Relaxed structures from a DFT study of a proton bound to O at the 180° domain wall on (100) in polar orthorhombic (Pca21) Hf0.5Zr0.5O2

They can include metastable forms and reference structures, such as a clean host or a free molecule. Learned potentials proposed many of the starting structures, and made any amorphous part.

The defect with the wall at one place (HHf32O128Zr32, charge +1), relaxed in r2SCAN+rVV10:
193
Lattice="5.0629 5.039 0 -5.0629 5.039 0 0.1845 -0.3159 42.0486" pbc="T T T"
O -1.258 3.896 0.128
O 3.805 3.896 0.128
O -3.839 6.129 0.479
O 1.224 6.129 0.479
Hf -0.182 2.438 1.158
Hf -0.182 7.477 1.158
Zr -2.671 4.783 1.473
Zr 2.392 4.783 1.473
O -1.007 5.878 2.123
O 4.056 5.878 2.123
O 1.113 3.398 2.486
O 1.113 8.437 2.486
O -1.414 3.435 2.74
O -1.414 8.474 2.74
O -3.481 5.786 3.209
O 1.582 5.786 3.209
Hf -0.166 4.772 3.783
Hf -0.166 9.811 3.783
Zr 2.383 2.396 4.097
Zr 2.383 7.435 4.097
O -0.89 1.386 4.697
O -0.89 6.425 4.697
O 1.114 3.769 5.13
O 1.114 8.808 5.13
O -1.401 3.767 5.359
O 3.662 3.768 5.359
O -3.412 6.448 5.867
O 1.651 6.448 5.867
Hf -0.15 2.405 6.406
Hf -0.149 7.444 6.406
Zr -2.673 4.759 6.725
Zr 2.39 4.759 6.725
O -0.855 5.761 7.304
O 4.208 5.761 7.304
O 1.129 3.378 7.771
O 1.13 8.417 7.77
O -1.389 3.379 7.984
O -1.389 8.418 7.984
O -3.396 5.729 8.504
O 1.667 5.729 8.505
Hf -0.134 4.731 9.029
Hf -0.134 9.77 9.028
Zr 2.398 2.384 9.349
Zr 2.398 7.422 9.349
O -0.855 1.359 9.936
O -0.856 6.398 9.936
O 1.131 3.743 10.401
O 1.132 8.782 10.401
O -1.38 3.736 10.623
O 3.683 3.736 10.623
O -3.399 6.42 11.113
O 1.664 6.42 11.113
Hf -0.128 2.361 11.655
Hf -0.128 7.4 11.655
Zr -2.662 4.739 11.974
Zr 2.401 4.739 11.974
O -0.888 5.753 12.591
O 4.174 5.754 12.592
O 1.146 3.361 13.021
O 1.147 8.4 13.02
O -1.367 3.347 13.265
O -1.367 8.386 13.264
O -3.498 5.778 13.686
O 1.564 5.778 13.687
Hf -0.088 4.683 14.279
Hf -0.088 9.721 14.279
Zr 2.414 2.344 14.597
Zr 2.415 7.382 14.596
O -1.234 6.018 15.288
O 3.828 6.017 15.288
O -3.74 3.807 15.647
O 1.324 3.81 15.652
O -1.17 3.548 15.896
O -1.169 8.584 15.893
O 1.392 1.346 16.28
O 1.396 6.384 16.285
Zr -2.265 5.014 16.903
Zr 2.802 5.014 16.905
Hf 0.234 2.688 17.227
Hf 0.233 7.719 17.227
O -1.407 1.576 17.88
O -1.413 6.616 17.876
O -3.546 4.005 18.278
O 1.518 4.01 18.291
O -0.993 4.006 18.526
O 4.065 4.003 18.512
O 1.033 1.616 18.977
O 1.024 6.649 18.997
Zr -2.247 2.611 19.527
Zr 2.813 2.608 19.517
Hf -4.789 5 19.84
Hf 0.276 4.987 19.871
O -1.516 5.968 20.444
O 3.532 5.965 20.444
O -3.538 3.623 20.912
O 1.534 3.613 20.951
O -0.984 3.591 21.142
O -0.985 8.64 21.107
O 0.977 0.925 21.635
O 0.988 5.975 21.693
Zr -2.249 4.962 22.167
Zr 2.826 4.96 22.169
Hf 0.264 7.704 22.419
Hf 0.303 2.627 22.483
O -1.55 1.625 23.047
O -1.547 6.672 23.019
O -3.495 3.912 23.568
O 1.561 3.992 23.618
O 4.115 3.952 23.745
O -0.94 3.97 23.752
O 0.967 1.603 24.263
O 0.89 6.655 24.344
Zr 2.844 2.545 24.802
Zr -2.119 2.597 24.811
Hf -4.751 4.93 25.137
H 0.588 7.217 25.081
Hf 0.314 4.777 25.213
O -1.517 5.859 25.646
O 3.53 5.873 25.643
O -3.495 3.484 26.167
O 1.582 3.476 26.247
O -0.927 3.505 26.377
O -0.927 8.546 26.359
O 1 0.824 26.892
O 0.996 5.881 26.867
Zr -2.22 4.897 27.461
Zr 2.863 4.875 27.457
Hf 0.335 2.518 27.827
Hf 0.321 7.576 27.813
O -1.505 1.55 28.273
O -1.512 6.594 28.274
O -3.479 3.897 28.827
O 1.588 3.903 28.843
O -0.933 3.892 29.001
O 4.131 3.892 29.005
O 1.023 1.515 29.515
O 1.014 6.558 29.508
Zr -2.201 2.514 30.091
Zr 2.866 2.519 30.102
Hf -4.732 4.859 30.427
Hf 0.331 4.86 30.421
O -1.5 5.836 30.899
O 3.564 5.835 30.898
O -3.478 3.483 31.454
O 1.584 3.482 31.46
O -0.928 3.489 31.636
O -0.928 8.53 31.639
O 1.03 0.819 32.134
O 1.031 5.859 32.132
Zr -2.199 4.851 32.717
Zr 2.862 4.853 32.72
Hf 0.335 2.505 33.045
Hf 0.336 7.542 33.046
O -1.485 1.519 33.531
O -1.485 6.557 33.53
O -3.472 3.865 34.078
O 1.591 3.866 34.081
O -0.928 3.86 34.273
O 4.135 3.86 34.274
O 1.043 1.483 34.752
O 1.043 6.521 34.751
Zr -2.192 2.484 35.344
Zr 2.871 2.483 35.344
Hf -4.717 4.833 35.663
Hf 0.346 4.833 35.664
O -1.462 5.825 36.173
O 3.6 5.825 36.173
O -3.465 3.466 36.698
O 1.598 3.466 36.699
O -0.917 3.471 36.918
O -0.917 8.51 36.919
O 1.082 0.813 37.352
O 1.083 5.852 37.352
Zr -2.189 4.842 37.973
Zr 2.874 4.841 37.973
Hf 0.361 2.465 38.287
Hf 0.361 7.504 38.286
O -1.391 1.456 38.834
O -1.391 6.495 38.833
O -3.453 3.807 39.314
O 1.61 3.807 39.314
O -0.917 3.84 39.565
O 4.146 3.84 39.565
O 1.203 1.361 39.922
O 1.202 6.4 39.922
Zr -2.199 2.459 40.595
Zr 2.864 2.459 40.595
Hf -4.686 4.803 40.91
Hf 0.377 4.803 40.91
O -1.027 1.113 41.564
O -1.028 6.152 41.564
O 1.456 3.343 41.924
O 1.456 8.382 41.924

The defect with the wall at one place (HHf32O128Zr32, charge +1), relaxed in r2SCAN+rVV10:
193
Lattice="5.0629 5.039 0 -5.0629 5.039 0 0.1845 -0.3159 42.0486" pbc="T T T"
O -1.272 3.87 0.129
O 3.791 3.87 0.13
O -3.85 6.113 0.479
O 1.213 6.113 0.479
Hf -0.175 2.435 1.138
Hf -0.175 7.474 1.138
Zr -2.664 4.789 1.442
Zr 2.399 4.789 1.443
O -1.012 5.892 2.134
O 4.051 5.892 2.134
O 1.111 3.425 2.485
O 1.111 8.464 2.483
O -1.411 3.451 2.741
O -1.411 8.49 2.742
O -3.476 5.815 3.213
O 1.587 5.815 3.213
Hf -0.168 4.811 3.758
Hf -0.167 9.85 3.757
Zr 2.381 2.432 4.071
Zr 2.382 7.471 4.071
O -0.883 1.431 4.702
O -0.884 6.471 4.701
O 1.115 3.817 5.132
O 1.115 8.855 5.129
O -1.405 3.826 5.351
O 3.659 3.825 5.353
O -3.408 6.51 5.883
O 1.656 6.508 5.882
Hf -0.149 2.471 6.381
Hf -0.147 7.511 6.38
Zr -2.672 4.818 6.7
Zr 2.39 4.811 6.699
O -0.849 5.831 7.3
O 4.208 5.832 7.303
O 1.12 3.457 7.784
O 1.12 8.501 7.771
O -1.393 3.453 7.966
O -1.398 8.488 7.978
O -3.373 5.808 8.536
O 1.683 5.799 8.523
Hf -0.14 4.834 8.994
Hf 4.919 4.833 9.003
Zr 2.395 2.481 9.342
Zr 2.397 7.507 9.314
O -0.82 1.486 9.923
O -0.835 6.521 9.922
O 1.125 3.861 10.43
O 1.133 8.89 10.391
O -1.386 3.858 10.569
O 3.674 3.871 10.599
O -3.367 6.561 11.21
O 1.708 6.577 11.158
Hf -0.139 2.508 11.643
Hf -0.13 7.55 11.637
Zr -2.638 4.812 11.888
Zr 2.382 4.849 11.952
O -0.807 0.824 12.548
O -0.805 5.853 12.519
O 1.109 8.581 13.036
O 1.113 3.467 13.086
O -1.407 3.517 13.207
O 3.649 3.496 13.212
O -3.279 5.819 13.846
O 1.723 5.828 13.774
Hf -0.145 4.908 14.273
Hf 4.83 4.855 14.277
H -2.955 5.262 14.577
Zr 2.396 7.557 14.607
Zr 2.387 2.682 14.682
O -0.808 1.565 15.146
O -0.827 6.62 15.147
O -3.932 3.981 15.634
O 1.114 3.992 15.714
O -1.408 3.949 15.822
O 3.657 3.953 15.836
O 1.706 1.605 16.371
O 1.704 6.662 16.397
Hf -0.144 2.594 16.923
Hf -0.126 7.614 16.925
Zr -2.66 4.93 17.289
Zr 2.388 4.952 17.301
O -0.821 0.896 17.782
O -0.811 5.93 17.782
O 1.129 3.548 18.306
O 1.132 8.594 18.292
O -1.383 3.572 18.469
O 3.681 3.572 18.464
O -3.356 5.915 19.013
O 1.699 5.917 19.022
Hf -0.129 4.931 19.568
Hf 4.937 4.936 19.558
Zr -2.651 2.591 19.901
Zr 2.412 2.59 19.895
O -0.811 1.599 20.411
O -0.81 6.637 20.411
O -3.912 3.983 20.916
O 1.151 3.984 20.922
O -1.368 3.965 21.105
O 3.696 3.967 21.101
O 1.705 1.626 21.634
O 1.706 6.666 21.636
Hf -0.107 2.62 22.19
Hf -0.108 7.661 22.188
Zr -2.639 4.965 22.517
Zr 2.425 4.963 22.517
O -0.815 0.937 23.05
O -0.815 5.977 23.049
O 1.161 3.592 23.542
O 1.161 8.632 23.539
O -1.351 3.612 23.748
O 3.711 3.611 23.747
O -3.365 5.964 24.237
O 1.698 5.963 24.237
Hf -0.097 4.982 24.814
Hf 4.966 4.982 24.815
Zr -2.631 2.605 25.14
Zr 2.432 2.605 25.141
O -0.852 1.598 25.706
O -0.852 6.637 25.706
O -3.883 3.992 26.155
O 1.18 3.993 26.156
O -1.334 3.997 26.396
O 3.729 3.997 26.395
O 1.594 1.568 26.805
O 1.594 6.607 26.805
Hf -0.052 2.67 27.441
Hf -0.052 7.708 27.441
Zr -2.616 5.006 27.761
Zr 2.446 5.006 27.761
O -1.207 1.333 28.407
O -1.207 6.372 28.407
O 1.353 3.541 28.78
O 1.353 8.58 28.78
O -1.141 3.798 29.031
O 3.922 3.798 29.031
O -3.643 6.009 29.394
O 1.42 6.009 29.394
Zr -2.233 2.334 30.071
Zr -2.233 7.373 30.071
Hf 0.268 4.673 30.386
Hf 0.268 9.713 30.386
O -1.378 5.775 31
O 3.685 5.775 31
O 1.547 3.341 31.411
O 1.547 8.38 31.411
O -0.967 3.355 31.663
O -0.967 8.394 31.662
O 1.075 0.709 32.088
O 1.075 5.747 32.088
Zr -2.22 4.734 32.693
Zr 2.843 4.734 32.693
Hf 0.311 2.352 33.011
Hf 0.31 7.391 33.011
O -1.472 1.366 33.577
O -1.472 6.405 33.577
O -3.502 3.724 34.051
O 1.561 3.725 34.051
O -0.952 3.734 34.286
O 4.111 3.734 34.286
O 1.05 1.347 34.737
O 1.05 6.386 34.737
Zr -2.215 2.374 35.322
Zr -2.215 7.413 35.322
Hf -4.741 4.721 35.636
Hf 0.322 4.721 35.636
O -1.462 5.736 36.195
O 3.601 5.736 36.195
O -3.487 3.381 36.688
O 1.576 3.381 36.688
O -0.943 3.375 36.928
O -0.943 8.414 36.928
O 1.069 0.729 37.352
O 1.069 5.768 37.352
Zr -2.204 4.767 37.949
Zr 2.859 4.767 37.949
Hf 0.345 2.387 38.262
Hf 0.345 7.426 38.262
O -1.401 1.374 38.858
O -1.401 6.413 38.858
O -3.477 3.739 39.305
O 1.586 3.739 39.305
O -0.936 3.774 39.569
O 4.126 3.774 39.569
O 1.188 1.306 39.929
O 1.188 6.345 39.929
Zr -2.217 2.403 40.577
Zr 2.845 2.402 40.577
Hf -4.712 4.757 40.882
Hf 0.351 4.757 40.882
O -1.039 1.077 41.588
O -1.039 6.116 41.588
O 1.445 3.325 41.92
O 1.445 8.364 41.92

The defect with the wall at one place (HHf32O128Zr32, charge +1), relaxed in r2SCAN+rVV10:
193
Lattice="5.0629 5.039 0 -5.0629 5.039 0 0.1845 -0.3159 42.0486" pbc="T T T"
O -1.263 3.903 0.127
O 3.8 3.903 0.127
O -3.844 6.134 0.484
O 1.219 6.133 0.484
Hf -0.186 2.443 1.148
Hf -0.186 7.482 1.148
Zr -2.674 4.787 1.463
Zr 2.389 4.787 1.463
O -1.013 5.885 2.127
O 4.05 5.885 2.127
O 1.108 3.404 2.485
O 1.108 8.443 2.485
O -1.419 3.44 2.739
O -1.419 8.479 2.739
O -3.485 5.79 3.212
O 1.578 5.79 3.212
Hf -0.17 4.778 3.772
Hf -0.17 9.817 3.772
Zr 2.379 2.401 4.085
Zr 2.379 7.44 4.085
O -0.896 1.389 4.699
O -0.896 6.428 4.699
O 1.108 3.772 5.129
O 1.108 8.811 5.128
O -1.407 3.773 5.357
O 3.656 3.774 5.357
O -3.417 6.454 5.87
O 1.647 6.454 5.87
Hf -0.156 2.409 6.396
Hf -0.155 7.448 6.395
Zr -2.68 4.762 6.713
Zr 2.383 4.762 6.713
O -0.861 5.766 7.305
O 4.201 5.766 7.305
O 1.121 3.384 7.77
O 1.122 8.422 7.769
O -1.397 3.382 7.982
O -1.396 8.421 7.981
O -3.402 5.732 8.506
O 1.661 5.731 8.508
Hf -0.142 4.737 9.017
Hf -0.142 9.775 9.017
Zr 2.389 2.389 9.337
Zr 2.389 7.426 9.337
O -0.863 1.363 9.937
O -0.865 6.401 9.937
O 1.12 3.746 10.402
O 1.121 8.783 10.397
O -1.389 3.74 10.621
O 3.671 3.744 10.62
O -3.408 6.425 11.114
O 1.657 6.424 11.119
Hf -0.137 2.366 11.642
Hf -0.139 7.403 11.644
Zr -2.671 4.741 11.959
Zr 2.385 4.74 11.964
O -0.892 5.752 12.591
O 4.159 5.762 12.59
O 1.132 3.367 13.025
O 1.135 8.407 13.012
O -1.381 3.347 13.267
O -1.381 8.387 13.253
O -3.505 5.783 13.678
O 1.556 5.781 13.709
Hf -0.103 4.686 14.277
Hf -0.101 9.734 14.25
Zr 2.401 2.344 14.584
Zr 2.412 7.386 14.593
O -1.234 6.034 15.286
O 3.824 6.027 15.292
O -3.755 3.81 15.628
O 1.319 3.812 15.667
O -1.177 3.557 15.901
O -1.182 8.602 15.863
O 1.384 1.341 16.272
O 1.394 6.391 16.349
Zr -2.27 5.019 16.915
Zr 2.809 5.017 16.909
Hf 0.245 2.692 17.224
Hf 0.194 7.763 17.159
O -1.423 1.583 17.881
O -1.419 6.625 17.852
O -3.523 3.962 18.275
O 1.528 4.05 18.328
O -0.963 4.001 18.52
O 4.09 3.981 18.51
O 1.026 1.616 18.968
O 0.941 6.686 19.077
Zr -2.129 2.63 19.565
Zr -2.226 7.611 19.552
H 0.588 7.249 19.79
Hf -4.766 4.984 19.878
Hf 0.301 4.83 19.962
O -1.497 5.918 20.426
O 3.544 5.93 20.423
O -3.51 3.542 20.897
O 1.568 3.525 20.978
O -0.942 3.551 21.13
O -0.94 8.594 21.116
O 1.003 0.882 21.624
O 1.001 5.931 21.613
Zr -2.233 4.94 22.214
Zr 2.853 4.916 22.212
Hf 0.32 2.561 22.575
Hf 0.305 7.617 22.557
O -1.509 1.588 23.031
O -1.52 6.634 23.031
O -3.496 3.934 23.57
O 1.572 3.94 23.589
O -0.949 3.934 23.752
O 4.116 3.932 23.758
O 1.013 1.55 24.26
O 1.002 6.596 24.255
Zr -2.216 2.553 24.84
Zr 2.852 2.559 24.853
Hf -4.748 4.9 25.177
Hf 0.315 4.902 25.171
O -1.515 5.875 25.649
O 3.548 5.874 25.649
O -3.494 3.525 26.203
O 1.569 3.523 26.209
O -0.944 3.527 26.383
O -0.943 8.568 26.387
O 1.011 0.859 26.885
O 1.012 5.898 26.884
Zr -2.214 4.889 27.465
Zr 2.847 4.892 27.468
Hf 0.317 2.546 27.795
Hf 0.318 7.583 27.796
O -1.51 1.565 28.274
O -1.509 6.602 28.273
O -3.487 3.906 28.831
O 1.575 3.907 28.834
O -0.942 3.904 29.013
O 4.121 3.903 29.014
O 1.012 1.528 29.511
O 1.013 6.566 29.511
Zr -2.208 2.523 30.087
Zr 2.855 2.523 30.087
Hf -4.738 4.873 30.415
Hf 0.325 4.872 30.416
O -1.504 5.847 30.903
O 3.559 5.847 30.903
O -3.485 3.496 31.455
O 1.578 3.496 31.456
O -0.935 3.499 31.642
O -0.935 8.538 31.642
O 1.026 0.83 32.136
O 1.026 5.869 32.136
Zr -2.206 4.862 32.709
Zr 2.857 4.862 32.709
Hf 0.33 2.515 33.036
Hf 0.33 7.554 33.036
O -1.488 1.526 33.535
O -1.488 6.565 33.535
O -3.477 3.874 34.079
O 1.586 3.874 34.079
O -0.933 3.87 34.276
O 4.13 3.87 34.276
O 1.039 1.493 34.755
O 1.039 6.532 34.755
Zr -2.196 2.491 35.334
Zr 2.867 2.491 35.334
Hf -4.72 4.842 35.654
Hf 0.343 4.842 35.654
O -1.465 5.834 36.177
O 3.598 5.834 36.177
O -3.468 3.476 36.698
O 1.595 3.476 36.698
O -0.92 3.478 36.919
O -0.92 8.517 36.919
O 1.079 0.82 37.356
O 1.079 5.858 37.356
Zr -2.191 4.85 37.962
Zr 2.872 4.85 37.962
Hf 0.358 2.475 38.277
Hf 0.358 7.513 38.277
O -1.393 1.463 38.837
O -1.393 6.502 38.837
O -3.456 3.814 39.313
O 1.607 3.814 39.313
O -0.92 3.849 39.565
O 4.142 3.849 39.565
O 1.198 1.369 39.926
O 1.198 6.409 39.926
Zr -2.201 2.465 40.585
Zr 2.862 2.465 40.585
Hf -4.689 4.809 40.9
Hf 0.374 4.809 40.9
O -1.033 1.118 41.568
O -1.033 6.157 41.568
O 1.451 3.35 41.923
O 1.451 8.388 41.923

The defect with the wall at one place (HHf32O128Zr32, charge +1), relaxed in r2SCAN+rVV10:
193
Lattice="5.0629 5.039 0 -5.0629 5.039 0 0.1845 -0.3159 42.0486" pbc="T T T"
O -1.267 3.888 0.128
O 3.796 3.888 0.128
O -3.842 6.141 0.462
O 1.221 6.141 0.462
Hf -0.163 2.465 1.152
Hf -0.163 7.504 1.152
Zr -2.654 4.824 1.452
Zr 2.409 4.824 1.452
O -0.999 5.92 2.125
O 4.064 5.92 2.125
O 1.126 3.457 2.478
O 1.126 8.496 2.478
O -1.394 3.486 2.738
O -1.394 8.525 2.738
O -3.464 5.854 3.196
O 1.599 5.854 3.196
Hf -0.151 4.844 3.768
Hf 4.912 4.844 3.768
Zr 2.4 2.465 4.081
Zr 2.4 7.504 4.081
O -0.865 1.469 4.693
O -0.865 6.508 4.693
O 1.14 3.858 5.121
O 1.14 8.897 5.121
O -1.38 3.859 5.348
O 3.682 3.859 5.349
O -3.389 6.545 5.866
O 1.673 6.545 5.866
Hf -0.122 2.515 6.389
Hf -0.122 7.553 6.389
Zr -2.643 4.861 6.709
Zr 2.419 4.861 6.709
O -0.828 0.837 7.295
O -0.828 5.876 7.295
O 1.153 3.502 7.766
O 1.153 8.541 7.765
O -1.36 3.501 7.97
O -1.36 8.54 7.971
O -3.354 5.857 8.505
O 1.709 5.856 8.505
Hf -0.107 4.877 9.009
Hf 4.956 4.877 9.008
Zr 2.429 2.521 9.335
Zr 2.429 7.559 9.333
O -0.804 1.524 9.919
O -0.802 6.563 9.919
O -3.894 3.905 10.394
O 1.169 3.907 10.396
O -1.348 3.907 10.594
O 3.715 3.906 10.597
O -3.345 6.599 11.132
O 1.718 6.6 11.134
Hf -0.09 2.555 11.632
Hf -0.089 7.595 11.631
Zr -2.624 4.896 11.95
Zr 2.443 4.901 11.955
O -0.804 0.886 12.554
O -0.81 5.929 12.555
O 1.176 3.543 13.023
O 1.174 8.583 13.021
O -1.337 3.544 13.229
O -1.331 8.59 13.237
O -3.343 5.901 13.736
O 1.716 5.903 13.742
Hf -0.086 4.929 14.251
Hf 4.985 4.928 14.261
Zr 2.459 2.546 14.572
Zr 2.443 7.592 14.58
O -0.835 1.538 15.212
O -0.82 6.581 15.213
O -3.872 3.926 15.637
O 1.197 3.935 15.636
O 3.743 3.946 15.887
O -1.321 3.951 15.859
O 1.625 1.525 16.294
O 1.637 6.559 16.333
Hf -0.023 2.622 16.857
Hf -0.034 7.645 16.904
Zr 2.455 4.928 17.2
Zr -2.598 4.957 17.201
O -1.138 1.238 17.913
O -1.199 6.32 17.914
O 1.373 3.507 18.266
O 1.386 8.546 18.263
O 3.927 3.731 18.514
O -1.089 3.755 18.456
O -3.654 5.967 18.886
O 1.422 5.983 18.945
Zr -2.109 2.27 19.433
Zr -2.245 7.319 19.544
Hf 0.196 9.723 19.814
Hf 0.257 4.613 19.87
H 0.91 7.322 20.347
O -1.411 5.706 20.495
O 3.657 5.726 20.503
O 1.362 8.078 20.787
O 1.469 3.228 20.903
O -1.073 3.279 21.114
O -1.027 8.335 21.169
O -4.017 5.572 21.578
O 0.973 5.636 21.631
Zr 2.777 4.641 22.209
Zr -2.219 4.697 22.225
Hf 0.249 2.242 22.501
Hf 0.214 7.298 22.611
O -1.547 6.328 23.101
O 3.532 6.315 23.06
O -3.538 3.628 23.503
O 1.511 3.623 23.553
O -0.984 3.644 23.75
O -1.009 8.675 23.799
O 0.973 1.259 24.216
O 0.98 6.305 24.265
Zr -2.262 2.302 24.834
Zr -2.296 7.344 24.88
Hf 0.254 4.634 25.172
Hf 0.25 9.691 25.168
O -1.555 5.628 25.656
O 3.507 5.636 25.663
O 1.505 3.293 26.211
O 1.511 8.334 26.18
O -1.006 3.285 26.388
O -1.01 8.335 26.407
O 0.967 0.644 26.868
O 0.957 5.668 26.885
Zr -2.266 4.673 27.465
Zr 2.795 4.682 27.478
Hf 0.265 2.322 27.804
Hf 0.264 7.358 27.793
O -1.561 6.386 28.279
O 3.506 6.389 28.284
O -3.544 3.699 28.822
O 1.52 3.7 28.834
O -0.992 3.7 29.017
O -0.992 8.737 29.023
O 0.972 1.325 29.508
O 0.972 6.367 29.511
Zr -2.262 2.341 30.094
Zr -2.26 7.378 30.093
Hf -4.79 4.683 30.419
Hf 0.275 4.684 30.419
O -1.544 5.672 30.906
O 3.518 5.673 30.905
O 1.534 3.328 31.459
O 1.533 8.369 31.456
O -0.985 3.331 31.647
O -0.984 8.37 31.649
O 0.979 0.67 32.134
O 0.98 5.709 32.134
Zr -2.246 4.716 32.713
Zr 2.817 4.716 32.714
Hf 0.29 2.362 33.039
Hf 0.29 7.401 33.04
O -1.53 6.422 33.538
O 3.533 6.422 33.538
O -3.519 3.739 34.078
O 1.544 3.739 34.079
O -0.97 3.736 34.279
O 4.093 3.736 34.28
O 1.009 1.364 34.754
O 1.008 6.403 34.754
Zr -2.236 2.377 35.338
Zr -2.237 7.416 35.339
Hf -4.758 4.723 35.659
Hf 0.305 4.723 35.659
O -1.492 5.731 36.179
O 3.571 5.731 36.179
O -3.499 3.378 36.699
O 1.564 3.378 36.7
O -0.957 3.38 36.925
O -0.957 8.419 36.925
O 1.047 0.729 37.354
O 1.047 5.768 37.354
Zr -2.217 4.772 37.967
Zr 2.845 4.772 37.967
Hf 0.334 2.394 38.279
Hf 0.334 7.433 38.279
O -1.416 1.384 38.849
O -1.416 6.423 38.849
O -3.485 3.752 39.309
O 1.578 3.752 39.309
O -0.943 3.781 39.569
O 4.12 3.781 39.569
O 1.182 1.318 39.921
O 1.182 6.357 39.921
Zr -2.227 2.414 40.596
Zr 2.836 2.414 40.596
Hf -4.717 4.773 40.895
Hf 0.346 4.773 40.895
O -1.038 1.097 41.584
O -1.038 6.136 41.584
O 1.45 3.35 41.919
O 1.45 8.388 41.919

The defect with the wall at one place (HHf32O128Zr32, charge +1), relaxed in r2SCAN+rVV10:
193
Lattice="5.0629 5.039 0 -5.0629 5.039 0 0.1845 -0.3159 42.0486" pbc="T T T"
O -1.263 3.902 0.125
O 3.799 3.902 0.125
O -3.844 6.13 0.486
O 1.219 6.13 0.486
Hf -0.192 2.436 1.145
Hf -0.192 7.474 1.145
Zr -2.679 4.777 1.463
Zr 2.384 4.777 1.462
O -1.015 5.872 2.123
O 4.048 5.872 2.123
O 1.104 3.389 2.485
O 1.104 8.428 2.485
O -1.425 3.425 2.733
O -1.425 8.464 2.733
O -3.487 5.772 3.213
O 1.576 5.772 3.213
Hf -0.176 4.76 3.768
Hf -0.176 9.799 3.768
Zr 2.374 2.385 4.081
Zr 2.374 7.424 4.081
O -0.899 1.373 4.691
O -0.899 6.412 4.691
O 1.101 3.753 5.128
O 1.101 8.792 5.128
O -1.413 3.755 5.347
O 3.65 3.755 5.347
O -3.417 6.434 5.869
O 1.646 6.434 5.868
Hf -0.163 2.385 6.388
Hf -0.164 7.423 6.388
Zr -2.688 4.736 6.707
Zr 2.374 4.736 6.707
O -0.859 5.732 7.291
O 4.203 5.732 7.291
O 1.113 3.353 7.768
O 1.113 8.392 7.768
O -1.407 3.349 7.964
O -1.408 8.388 7.964
O -3.399 5.695 8.508
O 1.664 5.695 8.508
Hf -0.151 4.704 9.005
Hf -0.151 9.743 9.004
Zr 2.383 2.358 9.33
Zr 2.383 7.396 9.329
O -0.853 1.345 9.909
O -0.853 6.384 9.908
O 1.111 3.715 10.4
O 1.112 8.754 10.397
O -1.401 3.718 10.589
O 3.663 3.718 10.589
O -3.386 6.404 11.136
O 1.677 6.403 11.134
Hf -0.15 2.336 11.625
Hf -0.149 7.377 11.623
Zr -2.682 4.69 11.949
Zr 2.383 4.69 11.95
O -0.844 5.687 12.534
O 4.218 5.687 12.539
O 1.119 3.304 13.025
O 1.119 8.346 13.019
O -1.398 3.305 13.212
O -1.4 8.34 13.216
O -3.388 5.648 13.761
O 1.669 5.645 13.755
Hf -0.144 4.661 14.238
Hf -0.141 9.695 14.251
Zr 2.388 2.311 14.569
Zr 2.389 7.351 14.566
O -0.851 1.29 15.176
O -0.869 6.322 15.168
O 1.124 8.704 15.634
O 1.111 3.664 15.652
O -1.392 3.665 15.851
O 3.67 3.67 15.854
O 1.66 6.34 16.348
O -3.406 6.35 16.384
Hf -0.142 2.297 16.875
Hf -0.135 7.312 16.87
Zr 2.352 4.633 17.181
Zr -2.66 4.66 17.189
O -0.87 5.667 17.828
O 4.139 5.698 17.841
O 1.123 8.325 18.239
O 1.127 3.252 18.29
O -1.374 3.296 18.5
O -1.41 8.292 18.466
O 1.585 5.676 18.919
O -3.468 5.661 18.991
Hf -0.192 9.623 19.434
Hf -0.077 4.599 19.539
Zr 2.483 7.241 19.792
Zr 2.431 2.29 19.898
H -3.213 4.693 20.084
O -1.2 5.961 20.537
O 3.888 5.962 20.527
O -3.54 3.937 20.721
O 1.408 3.811 20.91
O -1.047 8.547 21.124
O -1.082 3.502 21.168
O 1.493 6.471 21.504
O 1.501 1.336 21.576
Zr 2.875 4.991 22.207
Zr -2.134 4.982 22.26
Hf 0.315 2.65 22.532
Hf 0.273 7.661 22.575
O -1.337 1.537 23.129
O -1.324 6.585 23.166
O -3.495 3.977 23.487
O 1.578 4 23.545
O -0.936 3.963 23.801
O 4.116 3.969 23.781
O 1.106 1.583 24.239
O 1.1 6.61 24.221
Zr -2.19 2.58 24.847
Zr 2.862 2.602 24.872
Hf -4.735 4.982 25.16
Hf 0.333 4.967 25.182
O -1.46 5.949 25.701
O 3.597 5.941 25.697
O -3.481 3.597 26.163
O 1.581 3.591 26.201
O -0.929 3.581 26.406
O -0.928 8.626 26.405
O 1.046 0.924 26.877
O 1.059 5.971 26.874
Zr -2.202 4.935 27.473
Zr 2.867 4.936 27.486
Hf 0.327 2.59 27.803
Hf 0.326 7.63 27.795
O -1.482 1.601 28.297
O -1.483 6.639 28.294
O -3.48 3.94 28.825
O 1.584 3.944 28.835
O -0.935 3.944 29.028
O 4.129 3.943 29.029
O 1.033 1.559 29.513
O 1.03 6.599 29.511
Zr -2.198 2.558 30.096
Zr 2.867 2.556 30.097
Hf -4.728 4.911 30.422
Hf 0.335 4.911 30.422
O -1.49 5.884 30.917
O 3.573 5.884 30.915
O -3.478 3.533 31.457
O 1.585 3.531 31.46
O -0.927 3.532 31.651
O -0.926 8.572 31.651
O 1.039 0.864 32.141
O 1.04 5.904 32.14
Zr -2.198 4.891 32.717
Zr 2.865 4.891 32.717
Hf 0.337 2.545 33.042
Hf 0.337 7.584 33.042
O -1.478 1.553 33.542
O -1.478 6.592 33.542
O -3.47 3.898 34.084
O 1.593 3.899 34.084
O -0.927 3.896 34.282
O 4.136 3.896 34.282
O 1.046 1.517 34.759
O 1.045 6.556 34.759
Zr -2.189 2.512 35.339
Zr 2.874 2.512 35.339
Hf -4.714 4.864 35.658
Hf 0.349 4.864 35.658
O -1.46 5.854 36.182
O 3.603 5.854 36.182
O -3.464 3.494 36.702
O 1.599 3.494 36.702
O -0.915 3.496 36.922
O -0.915 8.535 36.922
O 1.085 0.836 37.359
O 1.085 5.875 37.359
Zr -2.187 4.864 37.965
Zr 2.876 4.864 37.965
Hf 0.362 2.489 38.279
Hf 0.362 7.528 38.279
O -1.389 1.477 38.838
O -1.389 6.516 38.838
O -3.452 3.823 39.316
O 1.611 3.824 39.317
O -0.918 3.86 39.564
O 4.145 3.86 39.564
O 1.2 1.377 39.928
O 1.2 6.416 39.928
Zr -2.197 2.472 40.584
Zr 2.866 2.472 40.584
Hf -4.685 4.813 40.901
Hf 0.378 4.813 40.901
O -1.033 1.118 41.564
O -1.033 6.157 41.564
O 1.45 3.347 41.925
O 1.45 8.386 41.925
